Relaxed structures from a DFT study of these cases:
- Al on Ga's site with added H near the interface of amorphous HfO2 on amorphous InGa3Zn2O8
- Al on Ga's site near the interface of amorphous HfO2 on amorphous InGa3Zn2O8

They can include metastable forms and reference structures, such as a clean host or a free molecule. Learned potentials proposed many of the starting structures, and made any amorphous part.

A periodic cell (AlGa29HHf40In10O160Zn20, charge +1), relaxed in r2SCAN:
261
Lattice="11 0 0 0 11 0 0 0 25.96" pbc="T T T"
O 6.264 8.392 -0.002
Ga 0.836 4.856 0.157
O 0.598 1.309 0.359
Ga 1.793 9.35 0.535
O 4.5 5.746 0.698
O 4.284 10.973 0.664
O 0.492 8.069 0.83
O 10.237 5.833 0.939
O 3.43 8.451 0.908
Zn 4.753 1.874 0.965
In 9.711 2.433 1.091
O 7.675 9.96 1.314
O 1.8 5.527 1.636
Zn 7.274 0.845 1.723
O 7.164 5.85 1.688
Zn 7.056 7.969 1.77
In 9.767 9.797 1.811
O 1.022 10.353 1.931
Zn 5.698 4.552 1.98
Ga 1.381 1.268 2.104
O 6.195 2.602 2.144
Ga 4.503 9.762 2.1
O 3.13 2.009 2.155
O 0.547 3.002 2.344
Ga 0.474 6.769 2.264
O 8.999 7.777 2.336
In 3.455 6.781 2.405
O 9.325 0.837 2.467
Ga 8.862 5.605 2.515
O 8.877 3.71 2.598
Zn 2.563 3.838 2.57
O 5.251 8.068 2.856
O 5.769 0.043 3
O 4.219 4.862 3.248
O 1.673 7.839 3.173
O 3.336 10.167 3.475
Zn 7.465 2.904 3.645
O 10.544 5.789 3.551
Zn 4.068 1.032 3.679
Ga 1.5 9.655 3.71
Ga 0.101 4.041 3.836
O 10.282 9.617 4.003
O 1.151 0.724 4.055
O 8.131 6.049 4.296
O 1.846 4.294 4.437
In 10.054 0.766 4.488
In 9.04 7.935 4.485
Ga 6.726 10.604 4.481
O 3.539 6.907 4.748
Ga 5.47 7.781 4.722
O 7.089 8.84 4.737
O 7.993 0.94 4.96
O 10.245 2.904 5.014
Ga 3.46 5.023 4.958
O 6.556 3.562 5.171
O 3.702 1.947 5.275
Ga 7.255 5.172 5.606
O 1.642 9.33 5.593
O 5.865 6.336 5.795
O 5.851 0.181 6.002
In 1.943 1.126 5.978
Ga 2.761 7.982 6.026
Zn 4.952 2.982 6.271
O 4.555 8.615 6.35
O 9.817 7.804 6.444
O 10.779 0.298 6.556
Zn 0.013 9.305 6.648
O 3.702 4.561 6.716
Ga 7.388 1.079 6.76
Ga 10.54 3.255 6.773
O 0.033 5.001 7.079
Ga 4.732 10.293 7.111
O 8.237 5.092 7.228
O 1.182 2.573 7.306
Zn 1.958 5.12 7.445
Ga 9.688 6.247 7.352
O 3.051 10.979 7.403
Zn 5.446 7.098 7.48
O 6.309 2.35 7.583
O 9.169 2.307 7.626
O 2.112 7.181 7.552
O 8.255 10.755 7.83
Ga 9.904 0.588 8.219
O 7.11 7.64 8.316
O 0.432 9.811 8.629
In 7.744 3.567 8.693
O 5.701 10.385 8.655
Ga 7.381 9.38 8.862
Ga 2.233 10.293 8.896
Zn 1.801 2.557 9.053
O 4.49 6.475 9.063
Zn 5.522 1.427 9.185
O 3.835 2.814 9.182
H 0.158 6.334 9.21
O 10.201 6.514 9.195
Ga 2.714 7.264 9.363
Ga 4.223 4.603 9.539
O 2.272 5.365 9.597
O 3.42 9.045 9.556
O 6.157 4.57 9.835
O 2.038 0.718 9.995
O 7.234 1.959 10.047
O 9.97 0.93 10.066
Ga 10.774 8.946 10.143
O 8.976 9.229 10.091
In 6.422 6.713 10.181
O 8.887 4.134 10.472
O 1.192 7.779 10.537
O 6.479 8.918 10.587
Al 9.529 5.761 10.724
Ga 4.827 9.834 10.68
O 1.207 3.053 10.815
O 4.905 0.666 10.852
Ga 8.354 0.902 11.034
Zn 0.597 0.599 11.223
In 3.389 1.979 11.225
O 8.278 6.836 11.164
Zn 7.129 3.453 11.504
O 3.692 4.174 11.458
Ga 1.802 4.782 11.45
O 10.926 5.293 11.674
Ga 8.034 8.759 11.722
O 5.214 6.719 11.886
O 0.198 9.702 11.884
In 10.21 3.136 12.038
O 7.965 10.626 12.283
O 4.411 9.323 12.382
O 8.29 2.112 12.499
Ga 1.148 8.05 12.484
Ga 4.803 5.139 12.57
O 2.106 6.356 12.761
O 2.833 0.989 12.94
O 10.991 1.363 12.892
O 6.185 4.044 13.011
Zn 5.699 8.123 13.213
O 1.426 3.82 13.286
O 10.579 7.437 13.36
O 7.605 8.201 13.396
Zn 10.321 10.458 13.471
Zn 3.435 10.234 13.653
O 9.782 4.159 13.835
Hf 0.24 5.563 13.858
Hf 7.447 0.831 14.132
Hf 1.636 2.053 14.112
O 2.089 8.624 14.064
O 4.25 5.259 14.353
Zn 8.918 7.461 14.575
Hf 3.17 6.968 14.719
O 5.758 2.013 14.763
O 8.907 10.674 14.816
O 4.911 7.962 14.979
Hf 5.654 3.996 15.083
O 0.488 10.752 15.053
O 8.514 2.149 15.338
O 1.635 5.713 15.344
O 6.114 10.605 15.256
O 3.119 2.532 15.49
O 3.254 10.618 15.524
O 7.27 5.045 15.575
O 10.036 5.982 15.58
O 0.51 2.158 15.78
Hf 9.088 4.124 15.809
Hf 9.981 0.858 16.126
Hf 4.616 0.96 16.144
O 7.931 7.87 16.193
Hf 1.535 9.471 16.17
Hf 6.161 8.875 16.442
O 2.688 7.69 16.605
O 10.968 8.112 16.711
O 10.941 4.129 17.02
O 5.37 3.983 17.065
Hf 0.666 6.215 17.078
Hf 1.857 3.011 17.172
O 10.126 10.396 17.522
O 5.97 1.232 17.62
O 5.458 7.216 17.571
O 8.423 4.297 17.717
Hf 6.827 5.653 17.814
Hf 9.122 8.511 17.761
O 3.499 1.866 17.883
O 9.531 1.851 17.887
O 7.479 9.716 17.912
O 4.911 9.766 17.883
O 2.131 10.112 17.904
O 2.167 4.859 18.003
Hf 3.665 8.111 18.441
O 1.055 1.824 18.584
O 8.219 6.863 18.701
Hf 5.276 2.857 18.816
Hf 10.056 3.666 18.894
O 10.735 5.781 18.893
O 1.641 7.54 18.988
Hf 6.408 10.965 19.229
Hf 10.058 0.438 19.272
Hf 2.67 0.514 19.327
O 6.068 4.791 19.432
O 10.12 8.452 19.555
O 3.82 6.477 19.673
O 6.917 2.114 19.804
Hf 1.772 5.651 19.924
O 4.628 0.952 19.993
O 3.256 9.445 20.09
O 8.35 10.828 20.131
O 0.765 10.809 20.186
O 0.721 3.928 20.319
O 8.85 4.537 20.259
O 4.168 3.458 20.425
Hf 9.448 6.511 20.449
O 9.851 2.107 20.464
Hf 0.948 8.793 20.519
O 6.128 9.757 20.924
O 2.361 1.615 21.137
Hf 4.731 5.338 21.176
Hf 7.613 3.272 21.289
O 0.395 6.802 21.267
O 8.049 7.702 21.323
Hf 0.558 2.31 21.522
O 2.648 5.604 21.746
Hf 8.086 9.644 21.815
Hf 4.362 9.06 21.861
O 10.254 9.488 21.935
Hf 4.205 2.023 22
O 6.628 4.913 21.98
O 5.28 7.193 22.009
O 2.269 8.452 22.142
O 6.219 2.153 22.505
O 9.12 5.72 22.477
O 4.223 10.977 22.521
O 8.697 2.804 22.938
O 4.23 3.98 22.894
Hf 7.22 6.69 22.938
O 0.473 3.483 23.124
Hf 1.616 6.777 23.07
O 0.42 0.942 23.218
O 7.153 8.732 23.477
O 8.653 10.771 23.498
Hf 10.648 10.166 23.743
Hf 9.651 4.369 23.854
O 3.162 1.726 24.027
O 0.316 8.217 23.968
O 4.252 8.932 24.006
Hf 7.092 2.213 24.405
O 5.775 5.969 24.445
O 3.078 6.36 24.4
O 0.285 5.797 24.498
Hf 3.916 10.87 24.554
O 6.058 0.326 24.692
Hf 1.254 2.173 24.661
O 8.437 6.644 24.729
Hf 4.116 4.484 24.777
O 1.913 10.301 24.948
O 8.014 3.954 25.039
Hf 7.475 9.959 25.143
Hf 4.621 7.46 25.329
O 5.411 3.02 25.415
Hf 10.168 7.365 25.385
O 10.652 3.49 25.52
O 2.31 3.82 25.481
O 9.583 9.424 25.507
Zn 7.194 5.514 25.78
O 8.188 1.305 25.898

A periodic cell (AlGa29HHf40In10O160Zn20, charge +1), relaxed in r2SCAN:
261
Lattice="11 0 0 0 11 0 0 0 25.96" pbc="T T T"
O 6.27 8.398 0.01
Ga 0.866 4.848 0.174
O 0.639 1.332 0.376
Ga 1.807 9.364 0.545
O 4.519 5.737 0.73
O 4.274 10.979 0.661
O 10.279 5.839 0.944
O 0.479 8.104 0.855
O 3.434 8.446 0.907
Zn 4.776 1.876 0.972
In 9.757 2.421 1.087
O 7.71 9.95 1.316
Zn 7.295 0.838 1.704
O 1.829 5.505 1.668
O 7.186 5.845 1.7
Zn 7.08 7.957 1.771
In 9.8 9.786 1.818
Zn 5.706 4.562 2.039
O 1.067 10.373 1.95
Ga 1.42 1.281 2.124
O 6.225 2.607 2.129
Ga 4.497 9.754 2.083
O 3.171 2.012 2.181
Ga 0.514 6.774 2.266
O 9.018 7.762 2.347
O 0.609 3.016 2.388
In 3.473 6.744 2.446
O 9.358 0.84 2.468
O 8.925 3.717 2.546
Ga 8.905 5.608 2.514
Zn 2.628 3.828 2.688
O 5.233 8.054 2.848
O 5.781 0.034 2.97
O 1.724 7.84 3.162
O 4.25 4.863 3.366
O 3.363 10.137 3.498
Zn 7.555 2.879 3.584
O 10.603 5.792 3.559
Zn 4.068 0.989 3.69
Ga 1.519 9.646 3.736
Ga 0.168 4.059 3.879
O 10.321 9.614 3.989
O 1.184 0.732 4.087
O 8.194 6.019 4.293
Ga 6.757 10.602 4.444
In 10.096 0.771 4.496
In 9.074 7.922 4.496
O 1.904 4.245 4.575
Ga 5.456 7.827 4.693
O 7.102 8.84 4.705
O 8.038 0.909 4.938
O 3.485 6.855 4.86
O 10.254 2.943 5.028
O 6.661 3.5 5.121
Ga 3.487 5.006 5.152
O 3.701 1.93 5.271
Ga 7.243 5.151 5.548
O 1.626 9.289 5.608
O 5.892 6.371 5.697
O 5.864 0.205 5.95
In 1.918 1.221 6.019
Zn 5.09 2.857 6.141
Ga 2.764 7.982 6.095
O 4.582 8.636 6.338
O 9.739 7.881 6.477
O 10.816 0.298 6.595
Ga 7.435 1.075 6.731
Zn 0.016 9.301 6.69
Ga 10.476 3.377 6.79
O 4.092 4.467 6.842
Ga 4.734 10.337 7.068
O 1.093 2.648 7.309
O 10.539 5.126 7.3
O 7.935 5.184 7.291
Zn 5.712 7.196 7.383
O 3.034 10.97 7.409
O 6.314 2.287 7.572
O 9.105 2.314 7.557
Ga 9.137 6.594 7.641
O 2.086 7.348 7.694
O 8.275 10.747 7.798
Ga 9.882 0.644 8.195
Zn 0.998 5.782 8.21
O 7.407 7.625 8.262
O 5.726 10.336 8.605
In 7.725 3.57 8.66
O 0.436 9.721 8.695
Ga 4.285 4.58 8.754
O 4.617 6.562 8.85
Ga 7.408 9.403 8.867
Ga 2.208 10.291 8.909
Zn 1.801 2.59 9.025
Zn 5.513 1.421 9.156
O 3.794 2.816 9.189
O 10.154 6.862 9.274
Ga 2.957 7.291 9.38
O 6.051 4.551 9.629
O 2.361 5.45 9.628
O 3.392 9.084 9.671
O 2.019 0.748 9.987
O 9.906 0.952 10.029
O 7.213 1.99 10.045
Ga 10.63 8.701 10.023
In 6.37 6.593 10.206
O 8.893 9.339 10.157
O 8.873 4.219 10.441
O 6.401 8.794 10.513
O 1.262 7.705 10.645
O 0.937 3.123 10.658
Al 9.534 5.851 10.664
Ga 4.834 9.811 10.73
O 4.927 0.636 10.813
H 0.899 6.8 10.795
Ga 8.305 0.872 11.02
Zn 0.516 0.509 11.12
In 3.422 1.928 11.235
O 8.207 6.83 11.182
Ga 1.759 4.631 11.408
Zn 7.125 3.434 11.474
O 0.012 5.519 11.584
O 3.484 3.976 11.704
Ga 7.922 8.752 11.728
O 5.022 6.682 11.805
O 0.138 9.618 11.838
In 10.155 3.149 12.002
O 7.731 10.631 12.248
O 4.433 9.346 12.439
O 8.27 2.096 12.474
Ga 4.652 5.083 12.516
Ga 1.1 8.15 12.667
O 10.91 1.303 12.774
O 2.752 0.942 12.926
O 6.18 4.149 12.897
O 2.088 6.457 12.912
O 1.223 3.761 13.209
Zn 5.623 8.016 13.202
O 10.53 7.473 13.449
O 7.524 8.167 13.403
Zn 10.338 10.464 13.446
O 9.67 4.283 13.727
Zn 3.463 10.256 13.723
Hf 0.238 5.58 13.851
Hf 7.373 0.805 14.096
Hf 1.474 1.961 14.078
O 2.058 8.712 14.188
O 4.309 5.288 14.372
Zn 8.828 7.358 14.575
O 5.677 2.055 14.652
O 8.921 10.686 14.741
Hf 3.149 6.949 14.764
Hf 5.797 4.059 14.99
O 4.876 7.991 14.989
O 0.579 10.96 15.038
O 8.396 2.148 15.312
O 6.096 10.643 15.262
O 1.642 5.637 15.373
O 2.902 2.439 15.474
O 7.391 5.079 15.524
O 0.18 2.407 15.615
O 10.084 5.941 15.6
O 3.299 10.615 15.601
Hf 9.206 4.052 15.799
Hf 9.914 0.897 16.088
Hf 4.576 1.062 16.104
O 7.9 7.843 16.205
Hf 1.483 9.53 16.207
Hf 6.148 8.893 16.444
O 2.625 7.693 16.631
O 10.957 8.119 16.683
O 5.419 3.95 16.957
Hf 1.796 3.056 17.134
O 10.97 4.165 17.115
Hf 0.695 6.243 17.097
O 10.245 10.406 17.446
O 5.445 7.204 17.528
O 5.929 1.231 17.591
O 8.449 4.306 17.672
Hf 9.135 8.524 17.739
Hf 6.869 5.685 17.75
O 7.541 9.789 17.842
O 9.478 1.848 17.863
O 3.49 1.949 17.875
O 2.189 10.082 17.928
O 2.202 4.864 18.019
O 4.981 9.713 17.98
Hf 3.659 8.119 18.446
O 1.027 1.765 18.458
O 8.237 6.885 18.686
Hf 5.284 2.892 18.767
Hf 10.027 3.67 18.91
O 10.742 5.805 18.916
O 1.632 7.544 19.002
Hf 10.069 0.424 19.224
Hf 6.407 10.973 19.209
Hf 2.679 0.539 19.305
O 6.059 4.828 19.35
O 10.125 8.498 19.535
O 3.819 6.502 19.682
O 6.916 2.133 19.772
Hf 1.765 5.648 19.931
O 4.628 0.959 19.972
O 3.247 9.454 20.11
O 8.362 10.829 20.111
O 0.772 10.835 20.174
O 0.722 3.903 20.293
O 8.832 4.554 20.258
O 9.864 2.091 20.43
O 4.213 3.468 20.417
Hf 9.455 6.528 20.449
Hf 0.963 8.811 20.53
O 6.141 9.778 20.925
O 2.363 1.647 21.102
Hf 4.739 5.352 21.155
Hf 7.603 3.267 21.285
O 0.397 6.816 21.276
O 8.053 7.712 21.319
Hf 0.549 2.294 21.523
O 2.652 5.598 21.744
Hf 8.095 9.656 21.804
O 6.633 4.922 21.949
Hf 4.372 9.067 21.861
O 10.275 9.488 21.933
Hf 4.213 2.031 21.983
O 5.293 7.199 22.012
O 2.28 8.454 22.155
O 6.229 2.15 22.497
O 9.128 5.731 22.478
O 4.228 10.984 22.515
O 8.714 2.807 22.915
O 4.244 3.983 22.887
Hf 7.228 6.695 22.942
O 0.482 3.483 23.114
Hf 1.63 6.776 23.076
O 0.433 0.941 23.219
O 7.172 8.73 23.477
O 8.664 10.776 23.489
Hf 10.662 10.161 23.744
Hf 9.665 4.373 23.849
O 3.171 1.729 24.011
O 0.333 8.214 23.976
O 4.269 8.935 24.012
Hf 7.11 2.204 24.4
O 3.096 6.36 24.407
O 0.304 5.795 24.505
O 5.787 5.968 24.456
Hf 3.925 10.874 24.55
O 6.071 0.32 24.696
Hf 1.273 2.18 24.657
O 8.45 6.641 24.741
Hf 4.141 4.48 24.771
O 1.918 10.306 24.949
O 8.021 3.954 25.015
Hf 7.492 9.952 25.143
Hf 4.625 7.461 25.345
O 5.426 3.006 25.398
Hf 10.185 7.361 25.391
O 10.67 3.496 25.517
O 2.329 3.825 25.467
O 9.595 9.424 25.496
Zn 7.206 5.5 25.794
O 8.214 1.301 25.889

A periodic cell (AlGa29HHf40In10O160Zn20, charge +1), relaxed in r2SCAN:
261
Lattice="11 0 0 0 11 0 0 0 25.96" pbc="T T T"
O 6.281 8.387 0.004
Ga 0.859 4.843 0.19
O 0.621 1.325 0.38
Ga 1.802 9.353 0.55
O 4.509 5.732 0.73
O 4.275 10.979 0.664
O 0.507 8.065 0.834
O 3.437 8.448 0.909
Zn 4.76 1.879 0.98
O 10.264 5.831 0.953
In 9.73 2.424 1.087
O 7.688 9.954 1.323
Zn 7.273 0.841 1.715
O 1.82 5.501 1.681
O 7.171 5.85 1.704
Zn 7.072 7.958 1.778
In 9.779 9.797 1.825
O 1.035 10.36 1.946
Ga 1.396 1.282 2.128
O 6.211 2.606 2.137
Zn 5.699 4.561 2.063
Ga 4.49 9.76 2.091
O 3.15 2.013 2.18
Ga 0.498 6.769 2.273
O 9.019 7.773 2.338
O 0.585 3.02 2.386
In 3.459 6.752 2.448
O 9.335 0.846 2.471
Ga 8.891 5.601 2.514
O 8.897 3.713 2.55
Zn 2.614 3.828 2.691
O 5.222 8.062 2.853
O 5.762 0.042 2.989
O 1.705 7.842 3.164
O 4.23 4.878 3.367
O 3.341 10.148 3.488
Zn 7.543 2.861 3.607
O 10.582 5.79 3.566
Zn 4.049 0.998 3.697
Ga 1.502 9.649 3.732
Ga 0.149 4.057 3.883
O 10.296 9.618 3.998
O 1.164 0.74 4.075
O 8.165 6.033 4.276
In 10.075 0.774 4.499
In 9.048 7.928 4.494
Ga 6.733 10.62 4.47
O 1.884 4.247 4.573
Ga 5.436 7.853 4.701
O 7.087 8.857 4.705
O 8.012 0.934 4.944
O 3.468 6.875 4.866
O 10.218 2.946 5.024
O 6.609 3.524 5.106
Ga 3.459 5.024 5.148
O 3.685 1.947 5.272
Ga 7.209 5.167 5.53
O 1.609 9.304 5.599
O 5.886 6.407 5.711
O 5.863 0.2 5.993
In 1.9 1.231 6.014
Ga 2.742 7.999 6.105
Zn 5.059 2.885 6.161
O 4.554 8.665 6.34
O 9.701 7.878 6.486
O 10.806 0.299 6.566
Zn 10.997 9.29 6.669
Ga 7.441 1.078 6.759
Ga 10.419 3.359 6.792
O 4.066 4.514 6.835
Ga 4.719 10.351 7.117
O 7.951 5.155 7.245
O 1.044 2.646 7.306
O 10.54 5.114 7.286
O 3.016 -0.001 7.404
Zn 5.624 7.207 7.393
O 6.295 2.288 7.574
O 9.068 2.268 7.56
Ga 9.143 6.551 7.624
O 2.011 7.389 7.688
O 8.286 10.714 7.796
Ga 9.909 0.584 8.202
Zn 1.003 5.772 8.189
O 7.366 7.574 8.286
In 7.679 3.587 8.642
O 5.742 10.307 8.636
O 0.355 9.767 8.672
Ga 4.202 4.658 8.761
Ga 7.427 9.371 8.829
O 4.517 6.654 8.875
Ga 2.157 10.322 8.893
Zn 1.747 2.648 9.015
O 3.747 2.873 9.145
Zn 5.414 1.582 9.175
O 10.105 6.805 9.29
Ga 2.817 7.373 9.428
O 6.015 4.635 9.553
O 2.365 5.443 9.583
O 3.409 9.157 9.591
O 1.902 0.771 9.951
O 9.869 0.949 10.035
Ga 10.703 8.622 10.026
O 7.111 2.116 10.11
In 6.305 6.649 10.143
O 8.923 9.23 10.15
O 8.981 4.094 10.322
O 6.446 8.808 10.51
Al 9.63 5.705 10.618
O 1.316 7.793 10.598
Ga 4.852 9.886 10.618
O 4.78 0.703 10.726
O 1.158 3.144 10.774
Ga 8.289 1.062 11.005
Zn 0.46 0.418 11.129
In 3.272 2.001 11.207
O 8.144 6.404 11.262
Ga 1.855 4.822 11.411
Zn 7.29 3.592 11.531
O 3.549 4.03 11.691
O 10.968 5.334 11.673
Ga 7.9 9.101 11.699
O 5.109 6.676 11.852
O 0.072 9.589 11.854
In 10.329 3.142 12.068
H 8 6.838 12.165
O 7.603 10.826 12.215
O 4.607 9.412 12.374
O 8.388 2.187 12.498
Ga 4.75 5.056 12.523
Ga 1.158 8.047 12.487
O 0.006 1.273 12.815
O 2.116 6.32 12.809
O 2.833 0.938 12.936
O 6.278 4.162 12.983
O 7.7 8.001 13.123
Zn 5.706 8.042 13.165
O 1.275 3.706 13.351
O 10.618 7.422 13.411
Zn 10.424 10.42 13.484
Zn 3.517 10.229 13.623
O 9.713 4.233 13.821
Hf 0.273 5.528 13.881
O 2.15 8.636 14.023
Hf 7.406 0.902 14.124
Hf 1.581 1.919 14.127
O 4.309 5.266 14.364
Zn 9.043 7.552 14.575
O 5.723 2.073 14.725
Hf 3.202 6.952 14.709
O 8.929 10.723 14.687
O 4.968 7.963 14.938
Hf 5.755 4.067 15.06
O 0.558 10.822 15.057
O 6.154 10.653 15.261
O 8.467 2.179 15.354
O 1.68 5.705 15.368
O 3.032 2.454 15.507
O 3.332 10.588 15.519
O 7.337 5.121 15.608
O 10.094 5.987 15.624
O 0.398 2.211 15.768
Hf 9.143 4.138 15.825
Hf 9.942 0.872 16.111
Hf 4.598 1.02 16.129
O 7.99 8.028 16.069
Hf 1.597 9.485 16.16
Hf 6.165 8.905 16.439
O 2.742 7.711 16.591
O 0.016 8.142 16.692
O 5.411 3.963 17.035
O 10.962 4.147 17.056
Hf 0.701 6.236 17.096
Hf 1.827 3.014 17.163
O 5.5 7.204 17.537
O 10.106 10.408 17.496
O 5.95 1.219 17.616
O 8.434 4.278 17.723
Hf 9.142 8.522 17.74
Hf 6.841 5.628 17.825
O 3.497 1.894 17.894
O 9.521 1.852 17.884
O 4.932 9.733 17.923
O 7.482 9.698 17.926
O 2.139 10.145 17.887
O 2.192 4.849 18.014
Hf 3.698 8.087 18.448
O 1.041 1.815 18.571
O 8.247 6.866 18.639
Hf 5.275 2.852 18.815
Hf 10.058 3.663 18.907
O 10.754 5.784 18.904
O 1.662 7.526 18.968
Hf 6.407 10.957 19.237
Hf 10.067 0.437 19.261
Hf 2.669 0.525 19.332
O 6.072 4.775 19.436
O 10.142 8.458 19.535
O 3.847 6.469 19.68
O 6.917 2.102 19.799
Hf 1.784 5.636 19.93
O 4.625 0.946 19.996
O 3.247 9.431 20.088
O 8.361 10.822 20.127
O 0.772 10.803 20.178
O 0.725 3.922 20.327
O 8.847 4.546 20.258
O 4.177 3.452 20.436
Hf 9.466 6.516 20.444
O 9.85 2.103 20.464
Hf 0.972 8.787 20.514
O 6.135 9.758 20.938
O 2.354 1.624 21.139
Hf 4.742 5.328 21.195
Hf 7.62 3.26 21.29
O 0.412 6.805 21.261
O 8.047 7.693 21.302
Hf 0.549 2.311 21.542
O 2.659 5.601 21.75
Hf 8.102 9.635 21.812
Hf 4.364 9.051 21.869
O 10.267 9.477 21.931
Hf 4.205 2.018 22.009
O 6.642 4.903 21.988
O 5.295 7.188 22.019
O 2.28 8.445 22.151
O 6.225 2.144 22.5
O 9.148 5.729 22.465
O 4.215 10.968 22.52
O 8.704 2.819 22.94
O 4.24 3.978 22.905
Hf 7.241 6.68 22.943
O 0.474 3.489 23.135
Hf 1.626 6.767 23.083
O 0.423 0.94 23.229
O 7.206 8.706 23.491
O 8.665 10.768 23.492
Hf 10.657 10.156 23.743
Hf 9.647 4.392 23.879
O 3.164 1.719 24.023
O 0.319 8.204 23.967
O 4.274 8.925 24.013
Hf 7.101 2.197 24.404
O 3.096 6.359 24.407
O 0.309 5.793 24.52
O 5.79 5.963 24.462
Hf 3.916 10.863 24.558
O 6.061 0.31 24.686
Hf 1.262 2.178 24.669
O 8.475 6.563 24.73
Hf 4.135 4.478 24.793
O 1.913 10.293 24.952
O 8.021 3.925 25.061
Hf 7.49 9.959 25.152
O 5.417 2.999 25.404
Hf 10.182 7.357 25.397
Hf 4.63 7.455 25.351
O 10.665 3.493 25.527
O 2.324 3.818 25.482
O 9.592 9.413 25.507
Zn 7.191 5.48 25.804
O 8.2 1.272 25.887
